Relaxed structures: amorphous Zr50Ti36La14 oxide

A learned potential made each cell by melting and quenching, and DFT then relaxed it at 0 K.

A cell of the glass, with its volume free (La4O64Ti12Zr17), relaxed in r2SCAN+rVV10:
97
Lattice="10.6372 0 0 0 10.6372 0 0 0 10.6372" pbc="T T T"
O 4.405 9.269 0.104
Zr 6.244 2.837 0.25
O 2.039 7.681 0.346
Zr 8.366 6.763 0.399
O 2.1 5.106 0.595
O 9.588 8.568 0.574
O 7.298 4.953 0.84
O 6.774 9.959 0.852
Ti 0.712 8.871 0.969
O 10.192 3.533 1.131
La 1.466 1.905 1.233
O 7.968 2.437 1.241
O 4.908 4.185 1.164
O 4.488 6.718 1.328
O 6.866 7.271 1.771
Zr 5.303 8.663 1.863
O 0.975 10.363 1.895
O 5.675 1.647 1.993
Ti 5.854 5.626 2.049
O 9.411 6.108 2.088
Zr 2.562 6.702 2.188
Zr 8.751 4.084 2.475
O 3.344 8.61 2.471
O 0.774 7.872 2.623
O 3.198 0.608 2.847
La 7.91 0.501 2.853
O 6.735 4.52 3.342
O 1.205 2.666 3.373
O 1.289 5.436 3.362
O 3.854 5.455 3.435
O 5.905 9.936 3.41
Ti 4.856 1.095 3.453
O 9.145 2.392 3.565
Ti 10.408 6.4 3.645
Zr 2.264 9.7 3.797
O 5.468 7.447 3.86
O 4.117 2.806 4.049
O 8.534 8.973 4.073
Zr 2.482 3.936 4.324
O 9.481 4.938 4.33
O 2.532 7.648 4.633
O 6.329 1.597 4.685
Ti 6.899 8.408 4.654
O 0.619 10.612 4.685
Zr 10.549 1.892 4.897
Zr 5.846 3.581 4.98
Ti 4.149 6.652 4.959
O 3.653 10.144 5.255
O 8.913 0.521 5.377
O 10.462 7.233 5.363
O 5.401 5.495 5.69
O 1.616 2.866 5.837
O 7.566 7.152 5.762
Zr 9.857 9.369 5.846
O 2.788 5.349 5.856
O 6.303 9.314 6.18
O 7.351 3.59 6.272
Zr 1.613 6.941 6.495
O 9.922 2.754 6.747
La 8.793 5.243 6.653
O 1.112 9.023 6.694
O 4.588 3.3 6.807
Ti 4.48 9.785 6.82
O 3.919 7.362 6.855
La 7.553 1.429 7.016
O 5.011 0.762 7.348
O 0.503 5.145 7.328
Ti 0.898 3.214 7.536
Zr 4.694 5.217 7.631
O 9.017 8.461 7.56
O 10.105 0.073 7.675
Zr 7.005 7.909 7.717
O 6.6 5.991 8.002
O 1.929 1.523 8.084
Ti 1.268 10.354 8.068
O 3.076 9.709 8.153
Zr 3.933 2.195 8.434
O 2.651 4.184 8.538
O 1.701 7.068 8.524
O 5.339 8.807 8.528
O 7.461 10.483 8.794
O 5.144 3.782 9.239
O 7.781 2.801 9.34
O 0.155 3.372 9.297
O 4.11 6.136 9.433
Zr 3.431 8.021 9.365
Zr 9.208 9.648 9.382
Zr 0.883 5.429 9.489
O 9.654 5.957 9.687
O 7.665 8.083 9.678
O 0.807 9.639 9.684
O 5.336 1.254 9.861
Ti 5.936 10.154 9.914
Ti 9.284 2.593 10.342
O 9.71 0.867 10.447
Ti 3.648 4.431 10.426
O 3.186 2.615 10.482

A cell of the glass, with its volume free (La6O67Ti12Zr17), relaxed in r2SCAN+rVV10:
102
Lattice="10.8889 0 0 0 10.8889 0 0 0 10.8889" pbc="T T T"
Zr 0.687 10.815 0.069
Ti 10.522 4.769 0.198
O 5.316 5.118 0.184
O 4.2 8.016 0.213
Ti 3.343 1.104 0.271
Zr 8.132 2.406 0.294
O 6.911 10.878 0.435
O 9.552 0.673 0.652
O 3.405 3.005 0.819
O 8.173 4.39 0.768
O 8.867 8.797 0.836
O 6.178 2.522 0.895
O 4.542 0.05 1.148
O 9.806 6.368 1.126
O 7.177 6.858 1.172
O 1.903 1.009 1.363
O 10.78 3.614 1.495
Zr 5.072 6.774 1.534
Ti 4.875 3.743 1.659
Zr 0.067 8.037 1.8
O 1.844 7.254 2.048
O 0.273 10.042 2.047
Zr 6.2 0.851 2.217
O 3.774 5.243 2.21
O 5.768 8.755 2.207
Ti 8.018 5.381 2.258
Ti 7.745 8.403 2.399
O 8.136 1.807 2.514
La 1.722 3.071 2.745
O 6.35 4.784 2.828
Zr 9.646 0.202 2.852
O 4.929 2.426 3.015
O 7.622 10.198 3.004
O 9.474 8.337 3.28
O 9.256 4.999 3.515
O 7.459 6.963 3.625
O 0.039 1.485 3.7
O 4.745 7.015 3.665
Zr 2.666 6.62 3.751
Ti 4.836 9.015 3.937
O 5.39 0.117 4.056
O 3.089 8.904 4.233
O 2.241 4.806 4.398
O 0.455 6.778 4.624
O 2.824 1.878 4.727
La 8.976 2.956 4.805
Ti 6.121 5.509 4.794
Zr 9.217 6.808 4.84
O 9.172 10.867 4.862
Zr 4.766 2.078 5.072
O 5.106 4.052 5.248
Zr 7.278 10.503 5.216
O 0.36 3.357 5.345
O 5.9 8.936 5.375
O 6.95 1.676 5.515
O 7.7 5.124 5.513
Zr 1.086 1.293 5.619
O 1.119 10.132 5.616
O 2.869 6.975 5.849
Zr 0.982 5.167 6.015
O 8.442 8.306 5.973
Ti 2.363 8.875 6.209
O 5.577 6.488 6.293
O 9.973 5.846 6.569
O 10.365 1.107 6.836
O 3.592 9.86 7.02
O 4.936 1.448 7.103
La 10.143 9.543 7.076
Ti 3.985 6.064 7.161
O 8.469 2.986 7.283
O 7.402 10.6 7.298
O 2.196 1.44 7.469
O 2.23 5.362 7.637
O 1.281 8.338 7.609
Zr 6.919 1.701 7.714
La 6.367 8.333 7.695
O 0.13 3.783 7.925
Zr 9.196 4.768 8.068
Ti 3.563 0.494 8.228
O 4.609 4.565 8.252
O 4.186 7.297 8.38
Zr 10.262 1.885 8.673
O 7.332 5.925 8.904
O 8.822 8.524 8.917
La 2.365 3.55 9.15
O 5.083 10.211 9.153
O 10.341 10.663 9.226
O 8.242 1.218 9.334
O 6.716 3.134 9.31
Ti 5.967 4.726 9.405
O 3.976 1.812 9.508
O 9.913 6.011 9.493
La 2.096 7.408 9.682
O 9.491 3.45 9.899
O 0.892 1.873 9.964
O 2.563 10.64 9.974
O 6.77 8.572 10.159
Zr 8.458 10.183 10.161
Zr 8.473 7.115 10.355
O 1.324 5.209 10.567
O 0.58 8.679 10.802
Ti 5.338 9.578 10.776

A cell of the glass, with its volume free (La4O66Ti13Zr17), relaxed in r2SCAN+rVV10:
100
Lattice="10.8098 0 0 0 10.8098 0 0 0 10.8098" pbc="T T T"
O 6.874 2.48 0.213
O 3.492 4.425 0.232
O 0.682 6.217 0.192
O 7.946 6.57 0.222
O 6.012 4.946 0.449
O 4.081 10.592 0.485
O 6.729 10.671 0.58
O 2.838 7.819 0.691
Zr 7.213 8.361 0.825
O 1.304 2.383 1.149
La 8.347 4.235 1.091
O 4.515 2.241 1.247
O 0.132 8.406 1.244
Ti 9.815 9.865 1.218
Ti 2.944 1.253 1.269
O 10.213 0.863 1.456
O 5.315 8.139 1.52
Ti 3.732 9.069 1.593
Zr 6.224 1.273 1.987
La 4.354 5.987 2.008
Ti 0.517 6.629 2.002
O 2.3 10.496 2.177
O 8.53 9.799 2.445
O 9.829 5.67 2.467
O 7.679 7.633 2.733
Ti 0.534 1.645 2.803
O 1.978 5.802 2.847
O 7.495 2.51 2.866
O 6.946 5.122 3.054
O 2.396 2.05 3.205
O 3.355 8.291 3.263
O 5.885 10.429 3.348
O 10.292 2.811 3.548
O 0.698 7.753 3.537
O 5.061 1.982 3.711
O 4.446 4.502 3.87
Zr 8.51 6.229 3.927
O 0.368 0.099 4.006
Zr 1.933 9.455 4.068
Zr 7.423 9.126 4.211
Zr 6.455 3.632 4.281
Ti 3.137 3.268 4.357
Ti 1.56 6.387 4.668
O 6.015 7.468 4.66
Ti 5.033 0.421 4.835
O 1.702 4.326 4.905
O 3.423 10.514 4.99
O 8.561 0.021 5.111
O 8.411 4.478 5.106
O 10.609 5.915 5.158
O 8.59 7.796 5.249
Zr 10.473 3.818 5.38
Ti 10.312 0.642 5.616
O 1.499 8.297 5.739
O 0.845 2.043 5.816
O 6.123 1.821 5.879
O 3.629 2.446 5.895
O 3.043 6.355 5.908
O 6.269 10.099 5.919
Zr 5.129 6.44 5.99
O 5.733 4.444 6.138
O 9.184 2.069 6.403
Ti 7.58 0.908 6.503
O 10.635 10.475 7.011
O 4.534 8.119 7.148
Ti 2.077 2.077 7.272
La 9.401 6.571 7.252
O 10.454 4.355 7.372
O 6.614 6.686 7.434
Zr 2.56 7.945 7.402
Zr 5.08 3.025 7.466
O 3.01 0.626 7.704
Zr 6.375 8.821 7.875
O 7.222 2.343 8.032
O 3.032 3.453 8.041
O 7.713 10.594 7.971
O 8.361 8.305 8.211
O 0.653 2.248 8.507
Zr 9.227 3.084 8.457
O 0.114 8.126 8.464
Zr 9.639 9.796 8.706
O 2.156 6.603 8.784
O 5.348 4.485 8.883
O 8.304 4.875 8.879
O 5.394 10.364 8.857
O 2.708 9.226 9.098
O 4.96 1.938 9.339
Ti 3.644 10.806 9.346
O 9.168 1.098 9.457
Zr 6.704 5.988 9.456
Zr 6.852 0.918 9.658
La 1.606 4.513 9.654
O 6.163 7.957 9.752
O 2.408 1.203 10.247
Zr 1.225 8.108 10.211
O 0.316 10.161 10.199
Zr 0.286 1.454 10.395
O 10.079 3.383 10.352
Ti 4.999 3.533 10.567
O 8.76 9.345 10.61

A cell of the glass, with its volume free (La4O64Ti12Zr17), relaxed in r2SCAN+rVV10:
97
Lattice="10.6292 0 0 0 10.6292 0 0 0 10.6292" pbc="T T T"
Zr 8.407 2.364 0.141
O 1.728 3.326 0.079
O 5.183 1.239 0.374
O 6.966 9.44 0.508
Zr 3.204 1.95 0.572
O 3.397 7.718 0.636
O 9.217 6.146 0.666
O 4.134 3.837 1.031
O 0.751 7.561 1.195
La 2.179 5.519 1.338
La 5.618 7.742 1.516
O 1.904 0.612 1.663
O 7.543 1.174 1.678
Zr 2.374 9.135 1.66
O 8.395 3.646 1.803
Ti 5.66 0.528 1.932
O 4.38 9.762 2.021
La 8.921 9.768 2.16
O 4.175 1.733 2.608
Zr 8.914 5.518 2.578
O 7.034 6.146 2.647
O 0.597 9.462 2.873
O 9.735 1.23 3.032
O 2.13 3.626 2.978
Ti 4.055 3.621 3.044
O 4.221 5.496 2.977
O 0.38 5.658 3.084
O 9.302 7.578 3.112
O 2.442 7.71 3.157
O 6.901 9.411 3.213
Zr 7.948 2.334 3.439
Ti 0.467 7.599 3.407
O 6.098 3.756 3.495
Zr 1.029 0.742 3.615
O 6.226 1.177 3.818
Ti 5.891 5.501 3.976
O 5.445 7.54 4.106
O 9.158 4.063 4.19
O 2.804 0.05 4.437
Zr 0.744 4.216 4.54
Zr 4.428 1.094 4.824
O 3.899 3.118 4.836
Ti 6.605 8.768 4.859
O 0.806 2.245 5.104
La 3.348 7.628 5.318
O 0.644 7.701 5.255
O 10.619 10.29 5.26
O 7.213 5.473 5.394
O 8.556 1.969 5.452
O 2.145 5.241 5.529
O 4.734 5.462 5.647
O 8.36 8.57 5.609
O 5.398 9.961 5.682
O 10.289 5.079 6.225
Zr 8.425 3.923 6.322
Ti 10.005 8.774 6.299
Zr 10.192 1.257 6.494
Zr 3.564 4.016 6.724
O 5.752 7.652 6.656
O 3.822 1.825 6.776
Ti 6.131 5.901 6.897
O 6.659 2.982 7.023
Ti 0.911 5.984 7.261
O 2.604 6.809 7.453
O 3.24 9.437 7.471
O 9.71 2.907 7.601
O 1.793 4.118 7.714
O 10.502 7.567 7.716
Ti 5.444 9.29 7.683
O 9.93 10.176 7.745
O 7.728 5.375 7.845
O 1.27 1.249 7.854
O 7.171 9.566 7.913
Ti 3.172 0.569 7.986
O 4.962 4.964 8.028
O 5.004 0.323 8.444
Zr 6.052 2.066 8.658
O 4.156 2.857 9.217
Zr 0.472 3.487 9.167
O 0.53 5.709 9.211
Zr 3.157 7.712 9.185
O 5.043 8.257 9.153
Zr 0.537 0.042 9.401
O 7.645 0.965 9.461
O 8.29 7.598 9.486
Ti 7.882 9.503 9.599
O 1.439 8.787 9.717
O 2.625 0.492 9.795
Zr 7.825 5.482 9.848
O 9.29 4.015 9.928
O 3.311 5.689 9.859
O 6.766 3.506 9.959
Ti 4.715 4.575 9.986
Zr 10.328 7.466 10.016
O 10.289 1.648 10.203
O 9.642 9.569 10.419
O 5.987 5.875 10.569

A cell of the glass, with its volume free (La6O67Ti12Zr17), relaxed in r2SCAN+rVV10:
102
Lattice="10.8846 0 0 0 10.8846 0 0 0 10.8846" pbc="T T T"
Zr 4.485 0.42 0.081
O 6.599 0.867 0.399
La 10.655 8.293 0.391
O 0.069 -0.001 0.518
O 6.175 4.273 0.568
Zr 7.686 2.851 0.68
Ti 4.318 8.229 0.686
O 0.097 5.857 0.753
O 2.573 0.79 0.908
O 2.636 7.365 0.939
O 0.221 2.489 1.178
Zr 4.18 3.726 1.255
O 8.675 10.215 1.372
O 5.134 9.89 1.473
O 2.26 4.455 1.621
O 8.926 4.138 1.671
La 7.015 6.412 1.689
O 9.073 7.372 1.876
Zr 0.071 4.557 2.162
Zr 10.15 0.633 2.324
O 4.416 1.988 2.306
O 4.809 7.467 2.316
Zr 6.921 10.766 2.265
O 8.145 1.733 2.372
O 10.782 9.3 2.628
Zr 2.951 6.445 2.748
Ti 2.82 1.089 2.83
O 4.49 5.03 2.859
O 7.154 8.821 2.919
O 6.725 4.095 3.097
Ti 9.056 8.697 3.119
O 1.061 0.61 3.41
O 1.057 6.033 3.506
O 10.36 2.505 3.621
O 3.604 10.717 3.736
Zr 8.486 3.451 3.876
O 9.815 4.97 4.025
O 9.025 10.624 4.015
O 2.909 7.941 4.063
O 6.214 0.215 4.227
O 2.788 2.315 4.405
Ti 5.704 4.903 4.389
O 6.45 6.63 4.364
La 5.117 8.755 4.437
O 9.614 7.685 4.56
La 1.127 9.237 4.697
Zr 0.748 2.065 5.121
Ti 0.301 5.721 5.238
Zr 4.589 1.147 5.278
O 8.153 2.134 5.348
O 5.175 3.288 5.407
O 3.958 5.475 5.351
O 1.347 4.164 5.453
O 7.369 4.691 5.532
Zr 7.841 0.012 5.705
Zr 8.075 6.972 5.691
O 7.362 8.929 5.742
Ti 3.189 3.798 5.879
O 0.849 0.314 6.067
O 1.403 6.905 6.303
O 4.021 10.51 6.254
O 9.761 5.841 6.508
O 6.271 1.116 6.699
O 4.455 8.17 6.736
O 10.652 8.94 6.666
O 3.388 2.184 6.808
O 10.587 2.59 6.759
Zr 6.907 3.062 6.75
Zr 3.535 6.52 7.158
O 9.031 0.234 7.452
O 3.029 4.493 7.63
O 7.85 7.075 7.685
Ti 0.001 10.625 7.675
O 8.415 3.702 7.909
Ti 0.773 8.039 7.946
O 1.893 9.625 7.899
Zr 3.911 9.669 8.108
O 5.322 6.297 8.315
Ti 9.955 2.654 8.43
O 5.692 3.573 8.43
Zr 9.167 5.609 8.5
O 2.458 7.233 8.688
Zr 3.728 2.733 8.799
O 6.158 9.373 8.811
O 4.121 0.687 8.904
O 0.175 1.164 9.026
O 10.601 4.176 9.112
O 10.736 6.827 9.069
O 10.608 9.4 9.111
Ti 6.8 7.734 9.173
Ti 5.724 5.042 9.57
O 7.555 5.617 9.803
La 8.253 10.607 9.761
O 2.041 2.821 9.873
O 8.701 2.134 10.038
La 1.671 5.3 10.026
O 3.986 4.775 10.237
O 8.186 8.274 10.168
O 3.751 9.438 10.242
O 4.595 2.387 10.634
O 5.612 7.215 10.715
Ti 1.015 1.473 10.815

A cell of the glass, with its volume free (La4O64Ti12Zr17), relaxed in r2SCAN+rVV10:
97
Lattice="10.6014 0 0 0 10.6014 0 0 0 10.6014" pbc="T T T"
O 2.388 0.594 0.036
Zr 7.091 2.774 0.112
O 3.017 3.589 0.14
Ti 1.11 9.722 0.196
O 6.386 7.64 0.336
Zr 7.942 9.485 0.399
Ti 4.504 7.729 0.639
O 6.4 4.741 0.664
O 1.183 7.983 0.693
Zr 4.518 0.302 0.864
O 10.497 2.02 0.964
Zr 10.529 6.276 0.978
O 5.4 2.293 1.149
Zr 1.964 2.316 1.351
O 8.838 7.859 1.397
O 6.348 10.196 1.485
O 0.799 4.473 1.825
O 8.92 5.221 1.839
Zr 7.224 6.373 1.857
O 7.916 2.657 2.002
O 3.753 8.733 2.009
O 5.002 6.439 2.137
Zr 5.066 4.068 2.246
O 1.113 10.085 2.202
O 3.371 1.088 2.28
Zr 9.713 3.368 2.543
O 2.423 6.598 2.698
O 3.143 3.628 2.752
O 0.1 7.152 2.885
Ti 1.63 8.409 2.924
O 8.955 10.054 2.881
O 1.008 2.127 3.211
Ti 9.291 8.245 3.417
La 7.1 0.896 3.46
O 6.54 5.084 3.488
O 7.5 7.622 3.503
Ti 4.031 7.158 3.64
O 5.525 2.77 3.739
Zr 1.757 4.906 3.72
Zr 10.589 0.449 3.927
O 9.199 2.079 4.202
O 10.349 4.494 4.162
O 2.79 8.466 4.399
O 0.303 9.053 4.361
La 3.396 1.735 4.467
O 3.794 5.5 4.491
O 5.168 0.158 4.649
O 5.283 7.742 4.927
O 9.282 7.156 5.134
Zr 6.296 3.98 5.255
O 1.277 6.032 5.445
O 2.166 3.529 5.492
Zr 7.143 6.875 5.471
O 8.83 0.143 5.597
O 8.106 4.971 5.647
Ti 9.958 5.516 5.634
O 0.957 0.934 5.701
O 7.217 2.382 6.137
Zr 5.293 9.487 6.082
Ti 8.953 1.98 6.198
O 4.673 3.069 6.191
O 7.224 8.784 6.222
O 5.626 5.541 6.401
Zr 3.364 5.065 6.538
La 1.495 8.197 6.59
O 10.074 3.426 6.793
Zr 1.444 2.36 7.074
O 3.626 9.463 7.202
Ti 8.331 9.987 7.289
O 6.272 0.219 7.356
O 9.784 8.811 7.406
O 10.209 6.11 7.494
O 3.045 6.723 7.463
O 3.151 1.402 7.62
O 7.595 6.694 7.617
Zr 5.327 1.992 7.821
O 9.028 1.061 7.896
O 1.77 4.286 7.951
O 4.178 4.349 8.399
Ti 9.001 7.385 8.408
Zr 10.368 4.469 8.741
O 6.503 3.269 8.807
Ti 3.256 10.352 8.785
La 5.983 5.652 8.947
O 1.633 9.523 8.918
O 0.544 2.289 8.953
O 7.956 8.956 9.067
O 4.748 0.994 9.53
Ti 2.822 4.895 9.573
Ti 9.745 1.547 9.907
O 9.004 3.358 9.866
O 9.226 6.248 9.858
O 1.024 5.41 10.031
O 4.189 9.21 10.084
O 3.904 6.311 10.228
O 7.932 0.945 10.378
O 10.003 10.198 10.47
